Relaxed surfaces of CaLa2TiO6 (P21/c)

Miller indices refer to the conventional cell with roughly a = 5.6 Å, b = 5.9 Å, c = 9.9 Å, beta = 124.3°. A slab's termination, or an adsorbate's site, needn't be the most stable one. Unless it was free, the lattice is the bulk crystal's, which may come from another functional.

A (010) slab (4 Ca, 8 La, 24 O and 4 Ti atoms), relaxed in r2SCAN:
40
Lattice="5.677 0 0 0.0328 8.1404 0 0 0 27.0421" pbc="T T F"
O 0.655 3.962 8.186
O 1.129 0.171 8.335
O 3.421 1.782 8.816
Ca 2.787 3.959 8.964
La 0.174 6.085 8.977
Ti 2.708 0.115 9.316
La 0.025 2.064 9.303
O 2.483 6.225 9.294
O 4.481 7.716 10.121
O 4.619 4.529 10.445
O 1.909 0.487 10.906
O 1.662 3.662 10.968
La 3.014 6.022 11.718
O 5.102 2.208 11.784
Ca 5.664 0.034 12.016
Ti 0.039 4.04 12.011
O 0.633 5.955 12.167
La 2.807 2.115 12.45
O 4.148 4.478 13.148
O 3.934 7.642 13.369
O 1.079 3.572 13.674
O 1.293 0.408 13.894
La 5.661 6.185 14.592
O 3.455 1.884 14.875
Ca 2.842 4.104 15.026
Ti 2.894 8.11 15.031
La 0.159 1.952 15.324
O 2.279 6.278 15.258
O 4.764 4.558 16.136
O 4.517 7.732 16.074
O 1.764 0.459 16.597
O 1.626 3.645 16.921
O 5.305 2.155 17.748
Ti 5.563 4.185 17.726
La 2.879 6.134 17.739
La 2.996 2.015 18.065
Ca 5.642 8.03 18.078
O 0.599 5.853 18.226
O 3.984 4.241 18.708
O 3.509 8.032 18.856

A (11-3) slab (8 Ca, 16 La, 48 O and 8 Ti atoms), relaxed in r2SCAN:
80
Lattice="8.1704 0 0 0.3041 11.5134 0 0 0 27.0515" pbc="T T F"
O 4.183 10.939 8.244
O 4.206 5.192 8.273
O 7.927 1.23 8.367
O 0.254 6.903 8.37
O 6.576 8.953 8.66
Ca 4.127 3.062 9.012
Ca 4.355 8.803 9.016
La 1.866 0.014 9.123
La 6.349 11.35 9.076
La 6.313 5.756 9.285
La 2.353 5.982 9.343
Ti 8.251 8.446 9.346
O 1.971 2.376 9.415
Ti 8.156 2.727 9.441
O 6.367 3.386 9.355
O 2.115 8.544 9.568
O 0.524 4.549 10.039
O 8.311 10.346 10.085
O 4.557 6.9 10.449
O 4.718 1.187 10.576
O 7.743 7.573 10.864
O 4.664 9.886 11.028
O 7.952 1.994 11.096
O 3.835 4.149 11.053
O 2.233 0.147 11.469
La 2.082 2.735 11.921
O 2.368 6.374 11.943
La 5.862 2.838 11.974
Ca 0.198 5.706 12.016
Ti 4.117 0.019 12.064
O 6.125 5.239 12.086
Ti 4.233 5.838 12.082
La 2.568 8.754 12.071
Ca 0.34 11.465 12.072
La 6.413 8.818 12.339
O 6.296 11.348 12.681
O 3.848 1.676 13.101
O 4.654 7.461 13.128
O 0.584 9.517 13.249
O 0.759 4.024 13.483
O 3.771 10.376 13.569
O 3.946 4.884 13.802
O 8.046 6.939 13.924
O 0.378 1.211 13.951
O 6.405 3.052 14.37
La 6.288 5.582 14.713
Ti 0.109 2.868 14.987
Ca 4.19 2.936 14.979
La 1.962 5.647 14.981
Ti 0.297 8.562 14.969
Ca 4.332 8.694 15.036
O 6.576 9.161 14.965
La 6.535 0.049 15.078
La 2.144 0.152 15.131
O 2.162 8.027 15.108
O 1.993 2.74 15.583
O 4.445 0.893 15.956
O 8.036 4.514 16.024
O 0.695 10.252 15.999
O 4.958 6.828 16.188
O 7.678 1.7 16.475
O 8.144 7.501 16.603
O 4.39 4.055 16.966
O 4.006 9.851 17.012
O 2.415 5.857 17.483
Ti 4.24 0.161 17.61
O 2.255 0.512 17.637
Ti 4.449 5.955 17.706
La 2.177 8.419 17.708
O 6.334 11.015 17.696
La 6.388 8.644 17.767
La 2.36 2.873 17.929
La 6.352 3.05 17.976
Ca 0.175 5.598 18.035
Ca 0.403 11.338 18.04
O 6.124 5.447 18.391
O 4.469 1.657 18.685
O 4.276 7.498 18.681
O 0.347 3.462 18.808
O 0.324 9.209 18.779

A (111) slab (8 Ca, 16 La, 48 O and 8 Ti atoms), relaxed in r2SCAN:
80
Lattice="8.1704 0 0 -0.2586 11.5467 0 0 0 26.7761" pbc="T T F"
O 0.254 2.215 8.135
O 3.601 4.235 8.119
O -0.129 8.045 8.058
O 3.838 9.724 8.337
O 5.881 11.388 8.661
Ca 0.05 5.93 8.876
Ca 0.15 0.125 8.973
La 6.111 8.831 8.961
La 1.837 8.774 9.085
La 2.206 2.71 9.225
La 6.499 2.838 9.189
O 6.046 5.198 9.162
Ti 4.07 5.548 9.223
O 2.316 6.443 9.289
Ti 4.128 11.345 9.266
O 2.122 11.529 9.502
O 4.447 1.725 9.753
O 4.783 7.316 10.159
O 0.537 4.059 10.371
O 7.762 9.809 10.405
O 7.766 1.389 10.797
O 3.793 4.715 10.813
O 7.981 7.001 10.947
O 4.414 10.627 10.926
O 1.935 8.714 11.443
La 1.911 5.947 11.778
La 6.034 5.88 11.77
O 2.042 2.2 11.876
Ca 4.254 2.769 11.86
Ti 0.173 2.9 11.938
O 6.434 3.495 11.908
Ca 4.157 8.613 11.948
Ti 0.034 8.67 12
La 2.207 11.377 12.056
La 6.374 11.39 12.188
O 6.353 8.666 12.557
O 0.301 10.39 12.975
O 0.739 4.359 13.099
O 4.773 1.027 13.239
O 3.761 6.76 13.197
O 7.95 1.798 13.537
O 0.533 7.611 13.579
O 3.556 10.012 13.678
O 3.993 3.981 13.801
O 6.112 5.705 14.219
La 6.091 2.981 14.588
La 2.087 2.994 14.72
Ti 4.26 5.702 14.776
Ca 0.138 5.758 14.828
Ti 4.122 11.471 14.838
Ca 0.298 0.056 14.916
O 2.511 0.625 14.9
O 6.031 10.876 14.868
La 2.383 8.425 14.998
La 6.431 8.491 15.006
O 2.359 5.657 15.334
O 8.05 3.744 15.85
O 4.483 7.371 15.829
O 4.957 1.436 15.979
O 0.501 9.656 15.964
O 4.703 4.562 16.371
O 3.757 10.313 16.405
O 7.682 7.056 16.617
O 0.105 1.1 17.023
O 2.173 2.842 17.274
Ti 0.166 3.027 17.51
O 1.978 7.928 17.487
La 2.347 0.115 17.551
Ti 0.224 8.823 17.553
O 6.419 9.174 17.614
La 5.965 11.533 17.587
La 2.457 5.597 17.691
Ca 4.403 2.7 17.803
La 6.354 5.54 17.815
Ca 4.244 8.441 17.9
O 6.584 2.984 18.115
O 0.456 4.647 18.439
O 4.299 0.61 18.642
O 4.423 6.327 18.718
O 0.693 10.136 18.657

A (10-1) slab (4 Ca, 8 La, 24 O and 4 Ti atoms), relaxed in r2SCAN:
40
Lattice="5.876 0 0 0 8.1404 0 0 0 26.6491" pbc="T T F"
O 3.583 0.127 8.106
O 4.085 3.884 8.363
O 5.724 5.943 8.755
Ca 5.745 0.028 8.89
La 2.781 2.058 9.03
La 3.193 6.194 9.045
O 0.331 2.233 9.309
Ti 5.71 4.14 9.261
O 1.707 4.509 10.034
O 1.778 7.74 10.377
O 4.588 7.655 10.846
O 4.973 4.319 10.92
O 3.252 1.871 11.272
La 0.367 6.179 11.761
Ca 2.95 4.058 11.911
Ti 2.977 8.116 11.905
La 5.638 2.012 11.978
O 2.743 6.269 12.517
O 1.364 0.519 12.943
O 1.169 3.531 13.217
O 4.107 0.459 13.432
O 4.302 3.472 13.706
O 5.681 5.861 14.132
La 2.7 1.979 14.672
Ti 0.039 4.015 14.744
Ca 0.012 8.073 14.738
La 3.305 5.952 14.888
O 0.314 2.119 15.377
O 2.035 7.812 15.73
O 1.65 4.476 15.803
O 4.716 4.391 16.272
O 4.645 7.622 16.615
O 3.268 1.758 17.34
Ti 2.772 7.99 17.388
La 5.719 1.932 17.619
La 0.255 5.937 17.604
Ca 2.807 3.962 17.759
O 2.786 6.187 17.894
O 1.147 0.107 18.286
O 0.645 3.863 18.543
